Relaxed surfaces of PrCu2Ge2 (I4/mmm)

Miller indices refer to the conventional cell with roughly a = 4.2 Å, c = 10.2 Å. A slab's termination, or an adsorbate's site, needn't be the most stable one. Unless it was free, the lattice is the bulk crystal's, which may come from another functional.

A (112) slab with CO2H added as an adsorbate (1 C, 6 Cu, 6 Ge, 1 H, 2 O and 3 Pr atoms), relaxed in RPBE with the first 9 atoms held:
19
Lattice="5.9757 0 0 0 5.9982 0 0 0 22.0198" pbc="T T F"
Ge 0 3.371 6.328
Cu 1.369 1.57 7.328
Cu 4.607 1.57 7.328
Pr 2.988 4.457 7.262
Ge 0 5.53 7.666
Ge 2.988 1.852 9.13
Cu 1.378 0.022 9.76
Cu 4.598 0.022 9.76
Pr 0 3.022 9.76
Ge 3.037 4.17 10.333
Ge 0.008 0.505 11.77
Cu 1.357 4.483 12.065
Cu 4.433 4.515 12.396
Pr 3.01 1.567 12.463
Ge 0.068 2.659 13.058
C 3.551 5.046 14.112
O 3.19 0.189 14.509
O 3.379 4.021 15.002
H 2.956 4.398 15.809

A (112) slab with CO2H added as an adsorbate (1 C, 6 Cu, 6 Ge, 1 H, 2 O and 3 Pr atoms), relaxed in RPBE with the first 9 atoms held:
19
Lattice="5.9757 0 0 0 5.9982 0 0 0 22.0198" pbc="T T F"
Ge 0 3.371 6.328
Cu 1.369 1.57 7.328
Cu 4.607 1.57 7.328
Pr 2.988 4.457 7.262
Ge 0 5.53 7.666
Ge 2.988 1.852 9.13
Cu 1.378 0.022 9.76
Cu 4.598 0.022 9.76
Pr 0 3.022 9.76
Ge 3.042 4.178 10.342
Ge 0.004 0.465 11.774
Cu 1.387 4.443 12.102
Pr 2.989 1.507 12.411
Cu 4.381 4.514 12.443
Ge 0.044 2.636 13.041
C 3.759 5.2 14.234
O 3.148 0.275 14.484
H 4.565 3.686 15.034
O 4.06 4.474 15.334

A (112) slab with CO2H added as an adsorbate (1 C, 6 Cu, 6 Ge, 1 H, 2 O and 3 Pr atoms), relaxed in RPBE with the first 9 atoms held:
19
Lattice="5.9757 0 0 0 5.9982 0 0 0 22.0198" pbc="T T F"
Ge 0 3.371 6.328
Cu 1.369 1.57 7.328
Cu 4.607 1.57 7.328
Pr 2.988 4.457 7.262
Ge 0 5.53 7.666
Ge 2.988 1.852 9.13
Cu 1.378 0.022 9.76
Cu 4.598 0.022 9.76
Pr 0 3.022 9.76
Ge 2.945 4.16 10.321
Ge 0.002 0.55 11.766
Cu 4.665 4.527 12.012
Cu 1.471 4.566 12.31
Pr 2.94 1.725 12.598
Ge 5.899 2.683 13.051
C 2.53 4.574 13.984
O 2.917 3.559 14.591
O 2.825 5.812 14.603
H 3.338 5.635 15.425

A (112) slab with CO2H added as an adsorbate (1 C, 6 Cu, 6 Ge, 1 H, 2 O and 3 Pr atoms), relaxed in RPBE with the first 9 atoms held:
19
Lattice="5.9757 0 0 0 5.9982 0 0 0 22.0198" pbc="T T F"
Ge 0 3.371 6.328
Cu 1.369 1.57 7.328
Cu 4.607 1.57 7.328
Pr 2.988 4.457 7.262
Ge 0 5.53 7.666
Ge 2.988 1.852 9.13
Cu 1.378 0.022 9.76
Cu 4.598 0.022 9.76
Pr 0 3.022 9.76
Ge 2.988 4.161 10.338
Ge 0 0.61 11.748
Cu 1.292 4.52 12.061
Cu 4.682 4.519 12.062
Pr 2.988 1.704 12.762
Ge 0.001 2.694 13.146
O 2.997 5.606 14.062
O 2.988 3.406 14.615
C 2.99 4.632 14.897
H 2.985 4.911 15.973

A (112) slab with CO2H added as an adsorbate (1 C, 6 Cu, 6 Ge, 1 H, 2 O and 3 Pr atoms), relaxed in RPBE with the first 9 atoms held:
19
Lattice="5.9757 0 0 0 5.9982 0 0 0 22.0198" pbc="T T F"
Ge 0 3.371 6.328
Cu 1.369 1.57 7.328
Cu 4.607 1.57 7.328
Pr 2.988 4.457 7.262
Ge 0 5.53 7.666
Ge 2.988 1.852 9.13
Cu 1.378 0.022 9.76
Cu 4.598 0.022 9.76
Pr 0 3.022 9.76
Ge 2.99 4.166 10.341
Ge 0.002 0.567 11.745
Cu 1.302 4.467 12.116
Cu 4.665 4.464 12.136
Pr 2.992 1.574 12.52
Ge 0.009 2.643 13.176
O 3.033 5.287 13.754
C 3.051 5.879 14.908
O 3.023 1.134 15.023
H 3.094 5.239 15.812

A (112) slab (6 Cu, 6 Ge and 3 Pr atoms), relaxed in RPBE with the first 9 atoms held:
15
Lattice="5.9757 0 0 0 5.9982 0 0 0 22.0198" pbc="T T F"
Ge 0 3.371 6.328
Cu 1.369 1.57 7.328
Cu 4.607 1.57 7.328
Pr 2.988 4.457 7.262
Ge 0 5.53 7.666
Ge 2.988 1.852 9.13
Cu 1.378 0.022 9.76
Cu 4.598 0.022 9.76
Pr 0 3.022 9.76
Ge 2.988 4.193 10.4
Ge 0 0.519 11.845
Pr 2.988 1.601 12.245
Cu 1.347 4.468 12.18
Cu 4.628 4.468 12.18
Ge 0 2.657 13.201
